Relaxed structures from a DFT study of a vacancy of Al paired with O in place of N at the 180° domain wall on (21-30) in wurtzite AlN

They can include metastable forms and reference structures, such as a clean host or a free molecule. Learned potentials proposed many of the starting structures, and made any amorphous part.

The defect with the wall at one place (Al107N107O, charge -2), relaxed in r2SCAN+rVV10:
215
Lattice="9.9454 0 0 0 8.2116 0 -0.0002 2.931 27.5021" pbc="T T T"
N 2.653 0.244 0.387
N 7.623 0.245 0.387
Al 4.565 0.255 0.369
Al 9.536 0.257 0.373
N 0.165 1.987 0.729
Al 2.078 1.974 0.709
N 5.137 1.986 0.724
Al 7.051 1.976 0.707
N 2.648 5.529 1.409
Al 4.567 5.532 1.398
N 7.618 5.53 1.408
Al 9.537 5.532 1.404
N 0.175 7.282 1.724
Al 2.062 7.275 1.694
N 5.148 7.282 1.72
Al 7.034 7.276 1.694
N 2.658 2.592 2.399
Al 4.549 2.59 2.377
N 7.63 2.593 2.398
Al 9.521 2.591 2.38
N 0.172 4.344 2.741
Al 2.064 4.349 2.717
N 5.145 4.344 2.737
Al 7.036 4.349 2.716
N 2.652 7.869 3.409
Al 4.549 7.871 3.401
N 7.625 7.869 3.409
Al 9.521 7.871 3.402
Al 2.064 1.415 3.739
N 5.138 1.417 3.749
Al 7.036 1.415 3.739
N 0.166 1.418 3.751
N 2.652 4.932 4.425
Al 4.549 4.932 4.419
N 7.624 4.933 4.425
Al 9.521 4.932 4.421
N 0.165 6.693 4.761
Al 2.064 6.693 4.752
N 5.138 6.693 4.76
Al 7.037 6.693 4.752
N 2.651 2.001 5.441
Al 4.55 2 5.436
N 7.623 2.001 5.441
Al 9.523 2.001 5.437
N 0.165 3.761 5.778
Al 2.062 3.761 5.77
N 5.138 3.761 5.777
Al 7.034 3.762 5.77
Al 4.549 7.279 6.449
Al 9.521 7.279 6.45
N 2.651 7.276 6.452
N 7.623 7.276 6.452
N 0.164 0.825 6.793
Al 2.061 0.823 6.787
N 5.137 0.825 6.793
Al 7.034 0.823 6.787
N 2.656 4.349 7.465
Al 4.548 4.345 7.473
N 7.629 4.349 7.465
Al 9.52 4.345 7.473
N 0.169 6.101 7.803
Al 2.06 6.103 7.81
N 5.142 6.101 7.803
Al 7.033 6.103 7.81
N 2.659 1.411 8.48
Al 4.546 1.418 8.494
N 7.631 1.411 8.48
Al 9.518 1.418 8.494
N 0.157 3.164 8.793
Al 2.077 3.161 8.791
N 5.13 3.164 8.794
Al 7.049 3.161 8.791
N 2.647 6.706 9.475
Al 4.561 6.719 9.48
N 7.619 6.706 9.475
Al 9.534 6.719 9.479
N 0.162 8.45 9.813
Al 2.075 8.438 9.817
N 5.134 8.45 9.815
Al 7.048 8.438 9.818
Al 0.263 3.772 10.578
N 2.178 3.76 10.562
Al 5.235 3.772 10.58
N 7.15 3.76 10.563
Al 2.749 5.49 10.918
N 4.664 5.504 10.902
Al 7.722 5.491 10.918
N 9.637 5.504 10.901
Al 0.26 9.048 11.605
N 2.18 9.045 11.583
Al 5.233 9.048 11.607
N 7.152 9.046 11.585
Al 2.763 2.58 11.905
N 4.649 2.586 11.895
Al 7.734 2.58 11.905
N 9.621 2.586 11.891
Al 0.273 6.107 12.588
N 2.163 6.109 12.575
Al 5.246 6.107 12.589
N 7.136 6.109 12.575
Al 2.758 7.865 12.926
N 4.649 7.86 12.915
Al 7.729 7.866 12.928
N 9.62 7.86 12.91
Al 0.271 3.176 13.604
N 2.167 3.173 13.583
Al 5.24 3.174 13.609
N 7.137 3.173 13.585
N 4.65 4.932 13.924
Al 7.725 4.93 13.95
N 9.623 4.931 13.921
Al 2.752 4.93 13.95
Al 0.265 8.448 14.626
N 2.162 8.447 14.601
Al 5.236 8.449 14.633
N 7.134 8.45 14.607
N 4.644 1.999 14.934
N 9.625 2.001 14.923
Al 2.743 1.997 14.967
Al 7.729 1.999 14.963
Al 0.261 5.509 15.645
N 2.157 5.514 15.619
Al 5.229 5.513 15.645
N 7.128 5.519 15.616
N 9.62 7.264 15.945
Al 2.74 7.277 15.985
N 4.639 7.269 15.955
Al 7.724 7.275 15.985
N 2.133 2.576 16.635
N 7.138 2.59 16.631
Al 0.25 2.592 16.655
Al 5.243 2.586 16.652
Al 2.73 4.337 17.009
N 4.629 4.337 16.97
Al 7.713 4.349 17.005
N 9.607 4.335 16.971
N 2.133 7.882 17.642
Al 0.25 7.873 17.669
Al 5.239 7.86 17.671
N 7.133 7.857 17.655
O 9.491 9.538 17.713
N 4.67 9.608 17.943
Al 2.758 9.632 18.031
Al 7.687 9.626 18.03
Al 0.239 4.925 18.72
N 2.147 4.948 18.662
Al 5.217 4.938 18.693
N 7.097 4.935 18.654
Al 2.718 6.701 19.027
N 4.619 6.703 19.003
Al 7.721 6.675 19.033
N 9.608 6.733 18.986
N 2.408 10.204 19.676
Al 5.126 10.21 19.706
N 7.079 10.202 19.686
Al 2.701 3.729 20.027
Al 7.748 3.741 20.034
N 4.639 3.799 20.039
N 9.541 3.924 20.046
Al 0.231 7.295 20.729
N 2.145 7.262 20.714
Al 5.22 7.273 20.717
N 7.102 7.252 20.703
Al 2.698 9.05 21.023
Al 7.752 9.034 21.041
N 4.64 9.007 21.085
N 9.542 8.905 21.187
Al 0.237 4.306 21.681
N 2.15 4.338 21.736
Al 5.223 4.346 21.723
N 7.103 4.338 21.745
Al 7.741 6.09 22.045
Al 2.722 6.093 22.055
N 4.624 6.1 22.08
N 9.625 6.07 22.104
Al 0.24 9.605 22.7
Al 5.224 9.617 22.74
N 2.152 9.618 22.763
N 7.104 9.63 22.765
Al 2.732 3.163 23.058
N 4.629 3.169 23.093
Al 7.722 3.165 23.06
N 9.611 3.159 23.102
Al 0.255 6.698 23.745
Al 5.235 6.693 23.742
N 2.158 6.688 23.776
N 7.132 6.69 23.764
Al 2.743 8.447 24.08
N 4.64 8.443 24.122
Al 7.741 8.45 24.067
N 9.627 8.447 24.155
Al 0.264 3.753 24.757
N 2.158 3.762 24.786
Al 5.24 3.754 24.76
N 7.129 3.764 24.787
Al 2.755 5.514 25.101
N 4.647 5.511 25.123
Al 7.733 5.517 25.097
N 9.62 5.51 25.133
Al 0.278 9.045 25.799
N 2.165 9.038 25.812
Al 5.25 9.041 25.786
N 7.134 9.037 25.803
Al 2.746 10.786 26.083
N 4.666 10.788 26.115
Al 7.723 10.785 26.082
N 9.642 10.792 26.124
Al 0.264 6.133 26.774
N 2.181 6.119 26.799
Al 5.238 6.133 26.77
N 7.152 6.122 26.796
Al 2.753 7.851 27.111
N 4.667 7.862 27.14
Al 7.728 7.853 27.107
N 9.642 7.861 27.152

The defect with the wall at one place (Al107N107O, charge -2), relaxed in r2SCAN+rVV10:
215
Lattice="9.9454 0 0 0 8.2116 0 -0.0002 2.931 27.5021" pbc="T T T"
N 2.635 0.241 0.369
N 7.607 0.24 0.369
Al 4.55 0.253 0.386
Al 9.522 0.253 0.385
N 0.148 1.985 0.708
Al 2.063 1.972 0.725
N 5.121 1.985 0.709
Al 7.036 1.971 0.725
N 2.633 5.527 1.391
Al 4.552 5.529 1.413
N 7.605 5.526 1.39
Al 9.525 5.529 1.411
N 0.164 7.279 1.698
Al 2.05 7.273 1.712
N 5.136 7.278 1.701
Al 7.022 7.272 1.711
N 2.649 2.59 2.381
Al 4.539 2.588 2.395
N 7.622 2.59 2.381
Al 9.512 2.588 2.394
N 0.165 4.341 2.716
Al 2.056 4.347 2.735
N 5.136 4.341 2.721
Al 7.027 4.346 2.733
N 2.648 7.865 3.391
Al 4.544 7.867 3.416
N 7.618 7.866 3.39
Al 9.514 7.869 3.41
N 0.163 1.412 3.728
N 5.136 1.413 3.73
Al 2.06 1.411 3.756
Al 7.033 1.411 3.757
N 2.651 4.931 4.413
Al 4.549 4.93 4.44
N 7.623 4.929 4.407
Al 9.52 4.929 4.432
N 0.16 6.693 4.729
N 5.141 6.692 4.74
Al 2.056 6.691 4.769
Al 7.042 6.69 4.773
N 2.657 2 5.423
N 7.628 1.995 5.426
Al 4.555 1.994 5.451
Al 9.524 1.99 5.451
N 0.165 3.746 5.752
Al 2.06 3.756 5.791
N 5.146 3.75 5.762
Al 7.045 3.758 5.791
N 2.647 7.283 6.438
N 7.652 7.268 6.442
Al 4.542 7.278 6.458
Al 9.535 7.285 6.461
N 0.178 0.816 6.778
Al 2.072 0.83 6.811
N 5.155 0.818 6.776
Al 7.055 0.818 6.815
N 7.652 4.363 7.448
N 2.652 4.338 7.461
Al 4.545 4.341 7.477
Al 9.535 4.354 7.476
O 0.294 6.019 7.519
N 5.115 6.089 7.749
Al 2.097 6.107 7.837
Al 7.027 6.113 7.838
N 2.688 1.416 8.46
Al 4.568 1.419 8.499
N 7.637 1.429 8.469
Al 9.546 1.406 8.527
N 0.176 3.214 8.792
Al 2.064 3.156 8.839
N 5.166 3.184 8.81
Al 7.067 3.182 8.833
N 2.705 6.683 9.493
Al 4.659 6.691 9.512
N 7.375 6.685 9.483
Al 2.037 8.434 9.841
Al 7.083 8.422 9.833
N 5.145 8.492 9.845
N 0.244 8.617 9.852
N 2.683 3.733 10.51
N 7.64 3.743 10.52
Al 4.565 3.754 10.524
Al 9.554 3.776 10.536
Al 2.033 5.515 10.847
Al 7.086 5.53 10.83
N 5.145 5.488 10.891
N 0.243 5.386 10.994
Al 4.562 9.038 11.529
N 7.635 9.031 11.542
Al 9.548 8.999 11.487
N 2.682 9.031 11.551
N 0.16 2.551 11.91
Al 2.044 2.571 11.851
N 5.161 2.581 11.886
Al 7.063 2.574 11.861
Al 4.561 6.098 12.546
Al 9.545 6.086 12.506
N 2.68 6.111 12.571
N 7.632 6.099 12.569
N 0.174 7.852 12.908
Al 2.062 7.857 12.866
N 5.155 7.861 12.899
Al 7.052 7.855 12.864
Al 4.55 3.174 13.549
N 2.653 3.171 13.57
N 7.627 3.169 13.582
Al 9.53 3.179 13.552
Al 2.044 4.931 13.873
N 5.145 4.924 13.929
Al 7.042 4.928 13.887
N 0.158 4.928 13.961
Al 4.545 8.447 14.566
Al 9.521 8.446 14.563
N 2.655 8.457 14.593
N 7.627 8.454 14.592
N 0.165 1.99 14.939
Al 2.052 1.998 14.903
N 5.138 1.992 14.929
Al 7.03 1.994 14.907
N 2.651 5.518 15.609
Al 4.535 5.522 15.592
N 7.62 5.519 15.618
Al 9.507 5.526 15.605
N 0.143 7.273 15.931
Al 2.062 7.266 15.888
N 5.118 7.269 15.921
Al 7.039 7.267 15.89
N 2.633 2.602 16.602
Al 4.547 2.614 16.576
N 7.604 2.599 16.606
Al 9.521 2.614 16.58
Al 2.057 4.334 16.913
N 5.118 4.343 16.947
Al 7.032 4.332 16.918
N 0.143 4.342 16.959
Al 0.249 7.881 17.681
N 2.162 7.868 17.695
Al 5.22 7.878 17.677
N 7.132 7.867 17.695
Al 2.734 9.599 18.015
N 4.648 9.61 18.032
Al 7.707 9.597 18.018
N 9.62 9.61 18.038
Al 0.248 4.944 18.712
N 2.167 4.942 18.716
Al 5.218 4.943 18.706
N 7.137 4.941 18.717
Al 2.751 6.688 19.002
N 4.637 6.694 19.029
Al 7.723 6.687 19.002
N 9.61 6.694 19.032
Al 0.264 10.215 19.688
N 2.155 10.216 19.706
Al 5.236 10.213 19.686
N 7.126 10.216 19.707
Al 2.749 3.761 20.024
N 4.64 3.756 20.045
Al 7.721 3.76 20.025
N 9.613 3.756 20.049
Al 0.264 7.283 20.711
N 2.16 7.281 20.717
Al 5.236 7.282 20.709
N 7.133 7.281 20.717
Al 2.749 9.039 21.047
Al 7.721 9.038 21.047
N 4.646 9.041 21.058
N 9.619 9.041 21.059
Al 0.264 4.344 21.729
N 2.161 4.344 21.733
Al 5.236 4.344 21.727
N 7.133 4.344 21.733
Al 2.748 6.105 22.06
N 4.648 6.104 22.068
Al 7.721 6.105 22.06
N 9.62 6.105 22.07
Al 0.262 9.624 22.746
N 2.162 9.625 22.749
Al 5.235 9.624 22.745
N 7.134 9.624 22.75
Al 2.751 3.173 23.078
N 4.647 3.173 23.085
Al 7.723 3.173 23.078
N 9.62 3.173 23.087
Al 0.264 6.691 23.758
N 2.162 6.688 23.76
Al 5.236 6.691 23.757
N 7.134 6.688 23.76
Al 2.751 8.446 24.095
N 4.648 8.448 24.101
Al 7.724 8.446 24.095
N 9.621 8.449 24.101
Al 0.265 3.757 24.781
N 2.156 3.761 24.773
Al 5.237 3.756 24.781
N 7.129 3.761 24.773
Al 2.752 5.515 25.119
N 4.643 5.513 25.111
Al 7.725 5.515 25.119
N 9.616 5.513 25.111
Al 0.267 9.042 25.802
N 2.154 9.035 25.789
Al 5.239 9.041 25.802
N 7.126 9.034 25.788
Al 2.736 10.785 26.1
N 4.655 10.787 26.102
Al 7.708 10.784 26.099
N 9.628 10.787 26.102
Al 0.251 6.131 26.788
N 2.166 6.118 26.784
Al 5.224 6.131 26.788
N 7.138 6.118 26.784
Al 2.737 7.85 27.127
Al 7.71 7.85 27.126
N 4.651 7.862 27.123
N 9.623 7.862 27.122

The defect with the wall at one place (Al107N107O, charge -2), relaxed in r2SCAN+rVV10:
215
Lattice="9.9454 0 0 0 8.2116 0 -0.0002 2.931 27.5021" pbc="T T T"
N 2.648 0.242 0.378
N 7.62 0.242 0.377
Al 4.562 0.254 0.378
Al 9.534 0.255 0.379
N 0.161 1.986 0.719
Al 2.075 1.972 0.717
N 5.133 1.987 0.717
Al 7.048 1.973 0.716
N 2.643 5.528 1.398
Al 4.563 5.531 1.404
N 7.615 5.528 1.397
Al 9.535 5.532 1.405
N 0.172 7.281 1.712
Al 2.059 7.274 1.702
N 5.145 7.281 1.712
Al 7.032 7.275 1.702
N 2.656 2.591 2.39
Al 4.547 2.589 2.385
N 7.628 2.591 2.389
Al 9.519 2.589 2.386
N 0.17 4.343 2.728
Al 2.061 4.348 2.723
N 5.142 4.343 2.727
Al 7.034 4.348 2.723
N 2.65 7.867 3.399
Al 4.547 7.869 3.409
N 7.623 7.867 3.399
Al 9.52 7.87 3.409
N 0.164 1.416 3.74
Al 2.062 1.414 3.747
N 5.137 1.416 3.74
Al 7.035 1.414 3.747
N 2.651 4.931 4.415
Al 4.548 4.931 4.426
N 7.624 4.931 4.415
Al 9.52 4.931 4.426
N 0.164 6.691 4.75
Al 2.063 6.692 4.759
N 5.137 6.691 4.751
Al 7.036 6.692 4.76
N 2.651 2 5.432
Al 4.55 1.999 5.443
N 7.624 2 5.431
Al 9.523 2 5.442
N 0.165 3.76 5.767
Al 2.062 3.76 5.778
N 5.138 3.76 5.768
Al 7.035 3.76 5.777
N 2.652 7.274 6.442
N 7.624 7.275 6.443
Al 4.55 7.277 6.457
Al 9.522 7.277 6.456
N 0.166 0.823 6.778
Al 2.062 0.821 6.795
N 5.138 0.823 6.78
Al 7.034 0.822 6.794
N 2.658 4.348 7.457
Al 4.549 4.343 7.481
N 7.63 4.348 7.457
Al 9.522 4.343 7.481
N 0.171 6.1 7.792
Al 2.061 6.102 7.817
N 5.143 6.099 7.796
Al 7.034 6.102 7.819
N 2.662 1.409 8.473
Al 4.548 1.415 8.499
N 7.634 1.412 8.469
Al 9.521 1.416 8.495
N 0.162 3.159 8.781
Al 2.079 3.159 8.799
N 5.131 3.16 8.784
Al 7.05 3.16 8.799
N 2.648 6.708 9.467
Al 4.562 6.717 9.49
N 7.623 6.706 9.47
Al 9.536 6.717 9.487
N 0.163 8.45 9.795
Al 2.07 8.437 9.826
N 5.143 8.448 9.799
Al 7.057 8.438 9.825
Al 0.262 3.758 10.588
N 2.176 3.755 10.558
Al 5.228 3.764 10.588
N 7.144 3.76 10.556
Al 2.739 5.49 10.925
N 4.656 5.494 10.894
Al 7.727 5.486 10.926
N 9.639 5.486 10.882
N 2.15 9.039 11.586
Al 0.25 9.056 11.61
Al 5.241 9.05 11.605
N 7.155 9.052 11.578
Al 2.744 2.574 11.923
N 4.631 2.579 11.89
Al 7.725 2.585 11.919
N 9.608 2.577 11.892
Al 0.261 6.113 12.58
N 2.137 6.128 12.561
Al 5.249 6.103 12.585
N 7.135 6.102 12.573
O 9.488 7.771 12.616
N 4.671 7.845 12.864
Al 2.766 7.875 12.948
Al 7.693 7.868 12.945
Al 0.246 3.173 13.644
N 2.153 3.192 13.58
Al 5.223 3.183 13.616
N 7.102 3.178 13.571
Al 2.723 4.944 13.947
N 4.624 4.947 13.922
N 9.612 4.978 13.904
Al 7.725 4.916 13.953
N 2.411 8.444 14.595
N 7.082 8.442 14.605
Al 5.129 8.45 14.628
Al 2.701 1.97 14.945
N 4.641 2.04 14.957
Al 7.748 1.983 14.952
N 9.543 2.167 14.963
Al 0.232 5.538 15.648
N 2.145 5.504 15.633
Al 5.22 5.515 15.637
N 7.102 5.494 15.623
Al 2.697 7.292 15.943
N 4.639 7.248 16.005
Al 7.751 7.276 15.96
N 9.541 7.148 16.105
Al 0.236 2.548 16.6
Al 5.222 2.587 16.643
N 2.148 2.579 16.656
N 7.102 2.579 16.665
Al 2.72 4.335 16.975
N 4.622 4.342 17
Al 7.739 4.332 16.965
N 9.623 4.312 17.023
Al 0.238 7.848 17.617
N 2.149 7.86 17.681
Al 5.222 7.858 17.658
N 7.101 7.871 17.683
Al 2.727 9.615 17.981
N 4.625 9.62 18.013
Al 7.717 9.617 17.983
N 9.607 9.612 18.022
Al 0.25 4.94 18.666
N 2.153 4.932 18.695
Al 5.23 4.934 18.663
N 7.126 4.934 18.683
Al 2.735 6.692 19.004
N 4.633 6.686 19.04
Al 7.733 6.696 18.991
N 9.62 6.69 19.072
Al 0.255 10.208 19.674
N 2.155 10.211 19.709
Al 5.231 10.208 19.677
N 7.127 10.213 19.709
Al 2.744 3.757 20.017
N 4.644 3.757 20.044
Al 7.723 3.76 20.013
N 9.617 3.756 20.053
Al 0.264 7.282 20.712
N 2.163 7.28 20.733
Al 5.237 7.277 20.699
N 7.131 7.279 20.723
Al 2.749 9.039 21.037
Al 7.724 9.037 21.034
N 4.647 9.038 21.062
N 9.62 9.042 21.071
Al 0.264 4.346 21.716
N 2.164 4.346 21.739
Al 5.239 4.345 21.712
N 7.136 4.347 21.735
Al 2.754 6.105 22.056
N 4.651 6.103 22.079
Al 7.728 6.106 22.051
N 9.624 6.104 22.091
Al 0.267 9.627 22.738
Al 5.241 9.624 22.734
N 2.167 9.626 22.758
N 7.139 9.625 22.756
Al 2.757 3.174 23.068
N 4.654 3.174 23.091
Al 7.73 3.174 23.066
N 9.626 3.175 23.096
Al 5.244 6.691 23.749
Al 0.271 6.692 23.756
N 2.169 6.689 23.772
N 7.141 6.69 23.769
Al 2.76 8.448 24.086
N 4.656 8.45 24.109
Al 7.733 8.448 24.085
N 9.629 8.451 24.112
Al 0.274 3.759 24.773
N 2.166 3.763 24.781
Al 5.247 3.757 24.77
N 7.138 3.763 24.779
Al 2.763 5.516 25.112
N 4.653 5.514 25.12
Al 7.735 5.516 25.11
N 9.625 5.514 25.125
Al 0.278 9.044 25.795
N 2.165 9.037 25.797
Al 5.251 9.043 25.792
N 7.137 9.037 25.796
Al 2.748 10.786 26.091
N 4.669 10.789 26.11
Al 7.721 10.786 26.09
N 9.641 10.79 26.112
Al 0.264 6.133 26.783
N 2.179 6.119 26.793
Al 5.237 6.133 26.78
N 7.151 6.119 26.792
Al 2.75 7.851 27.117
N 4.665 7.864 27.131
Al 7.723 7.852 27.117
N 9.637 7.864 27.132

The defect with the wall at one place (Al107N107O, charge -2), relaxed in r2SCAN+rVV10:
215
Lattice="9.9454 0 0 0 8.2116 0 -0.0002 2.931 27.5021" pbc="T T T"
N 2.647 0.242 0.378
N 7.619 0.242 0.377
Al 4.561 0.254 0.378
Al 9.533 0.255 0.379
N 0.16 1.986 0.718
Al 2.075 1.972 0.716
N 5.132 1.987 0.716
Al 7.047 1.973 0.715
N 2.642 5.528 1.398
Al 4.562 5.531 1.405
N 7.614 5.528 1.398
Al 9.534 5.532 1.405
N 0.171 7.281 1.713
Al 2.058 7.274 1.702
N 5.144 7.281 1.712
Al 7.031 7.274 1.702
N 2.655 2.591 2.389
Al 4.545 2.59 2.385
N 7.627 2.591 2.388
Al 9.518 2.59 2.385
N 0.168 4.343 2.728
Al 2.06 4.348 2.724
N 5.141 4.343 2.729
Al 7.033 4.348 2.724
N 2.649 7.867 3.4
Al 4.546 7.869 3.409
N 7.621 7.867 3.4
Al 9.519 7.869 3.409
N 0.163 1.416 3.737
Al 2.061 1.414 3.745
N 5.136 1.416 3.738
Al 7.033 1.414 3.745
N 2.649 4.931 4.417
Al 4.546 4.931 4.428
N 7.622 4.931 4.416
Al 9.519 4.932 4.427
N 0.163 6.692 4.752
Al 2.062 6.692 4.761
N 5.135 6.692 4.753
Al 7.034 6.692 4.761
N 2.65 2 5.429
Al 4.547 1.999 5.44
N 7.622 2 5.428
Al 9.52 2 5.438
N 0.163 3.758 5.768
Al 2.061 3.759 5.78
N 5.136 3.758 5.769
Al 7.034 3.759 5.78
N 2.65 7.277 6.445
N 7.622 7.278 6.445
Al 4.549 7.277 6.461
Al 9.522 7.277 6.46
N 0.165 0.827 6.774
Al 2.061 0.826 6.794
N 5.136 0.826 6.778
Al 7.033 0.826 6.792
N 2.651 4.342 7.459
Al 4.548 4.344 7.477
N 7.623 4.343 7.458
Al 9.521 4.345 7.476
N 0.164 6.103 7.796
Al 2.061 6.101 7.813
N 5.137 6.102 7.798
Al 7.034 6.101 7.814
N 2.658 1.414 8.47
Al 4.549 1.409 8.494
N 7.63 1.416 8.466
Al 9.521 1.411 8.489
N 0.17 3.164 8.805
Al 2.06 3.167 8.836
N 5.142 3.164 8.81
Al 7.032 3.169 8.835
N 2.662 6.689 9.488
Al 4.549 6.695 9.523
N 7.633 6.689 9.488
Al 9.519 6.696 9.521
N 0.16 8.444 9.786
Al 2.073 8.438 9.816
N 5.138 8.441 9.793
Al 7.057 8.44 9.815
N 2.643 3.771 10.485
Al 4.554 3.777 10.507
N 7.622 3.773 10.48
Al 9.535 3.776 10.504
N 0.165 5.504 10.81
Al 2.07 5.503 10.841
N 5.139 5.504 10.818
Al 7.053 5.501 10.844
N 2.149 9.032 11.577
N 7.153 9.047 11.569
Al 0.254 9.058 11.596
Al 5.244 9.053 11.596
N 4.645 2.562 11.914
Al 7.716 2.563 11.948
N 9.627 2.562 11.914
Al 2.729 2.552 11.952
Al 0.252 6.126 12.619
N 2.153 6.134 12.589
Al 5.237 6.111 12.623
N 7.15 6.107 12.6
O 9.484 7.77 12.599
N 4.672 7.849 12.861
Al 2.773 7.869 12.944
Al 7.694 7.863 12.94
Al 0.249 3.169 13.639
N 2.149 3.195 13.584
Al 5.227 3.181 13.61
N 7.101 3.182 13.574
Al 2.726 4.945 13.943
N 4.621 4.94 13.925
Al 7.729 4.919 13.948
N 9.61 4.971 13.907
N 2.418 8.448 14.591
N 7.084 8.445 14.601
Al 5.129 8.456 14.627
Al 2.705 1.972 14.949
N 4.644 2.044 14.959
Al 7.751 1.983 14.956
N 9.544 2.17 14.966
N 2.147 5.502 15.633
Al 5.223 5.513 15.64
N 7.104 5.492 15.623
Al 0.234 5.534 15.652
Al 2.698 7.292 15.939
N 4.642 7.248 16.001
Al 7.751 7.276 15.956
N 9.543 7.147 16.101
Al 0.237 2.549 16.602
Al 5.223 2.588 16.644
N 2.15 2.58 16.658
N 7.103 2.579 16.667
Al 2.721 4.336 16.976
N 4.623 4.342 17.001
Al 7.74 4.332 16.965
N 9.624 4.312 17.026
Al 0.238 7.847 17.614
N 2.15 7.86 17.679
Al 5.223 7.858 17.656
N 7.103 7.87 17.681
Al 2.728 9.614 17.981
N 4.627 9.62 18.014
Al 7.718 9.616 17.984
N 9.608 9.611 18.022
Al 0.251 4.94 18.668
N 2.154 4.932 18.696
Al 5.231 4.934 18.665
N 7.127 4.934 18.684
Al 2.736 6.692 19.003
N 4.634 6.686 19.039
Al 7.734 6.696 18.99
N 9.621 6.69 19.07
Al 0.256 10.207 19.675
N 2.156 10.21 19.709
Al 5.232 10.208 19.677
N 7.128 10.212 19.71
Al 2.745 3.757 20.018
N 4.644 3.756 20.044
Al 7.723 3.76 20.013
N 9.617 3.755 20.054
Al 0.265 7.282 20.711
N 2.164 7.28 20.732
Al 5.237 7.277 20.698
N 7.132 7.278 20.723
Al 2.75 9.038 21.037
Al 7.725 9.037 21.034
N 4.648 9.037 21.063
N 9.621 9.041 21.071
Al 0.265 4.346 21.717
N 2.164 4.346 21.739
Al 5.24 4.344 21.713
N 7.136 4.347 21.736
Al 2.754 6.105 22.056
N 4.652 6.103 22.079
Al 7.728 6.106 22.051
N 9.624 6.103 22.09
Al 0.267 9.627 22.738
Al 5.241 9.624 22.734
N 2.167 9.626 22.758
N 7.139 9.625 22.756
Al 2.757 3.174 23.069
N 4.654 3.173 23.091
Al 7.73 3.174 23.066
N 9.626 3.175 23.096
Al 5.244 6.691 23.749
Al 0.271 6.692 23.755
N 2.169 6.689 23.772
N 7.141 6.689 23.769
Al 2.76 8.447 24.087
N 4.656 8.449 24.109
Al 7.733 8.447 24.085
N 9.629 8.45 24.113
Al 0.274 3.758 24.774
N 2.166 3.763 24.781
Al 5.247 3.757 24.771
N 7.138 3.763 24.779
Al 2.763 5.516 25.112
N 4.653 5.514 25.12
Al 7.735 5.516 25.11
N 9.625 5.514 25.124
Al 0.278 9.043 25.795
N 2.164 9.037 25.797
Al 5.25 9.043 25.793
N 7.137 9.037 25.797
Al 2.748 10.786 26.091
N 4.668 10.789 26.11
Al 7.721 10.786 26.09
N 9.641 10.79 26.112
Al 0.263 6.133 26.783
N 2.179 6.119 26.793
Al 5.236 6.133 26.78
N 7.151 6.119 26.791
Al 2.75 7.851 27.118
N 4.664 7.864 27.131
Al 7.722 7.851 27.117
N 9.637 7.864 27.133
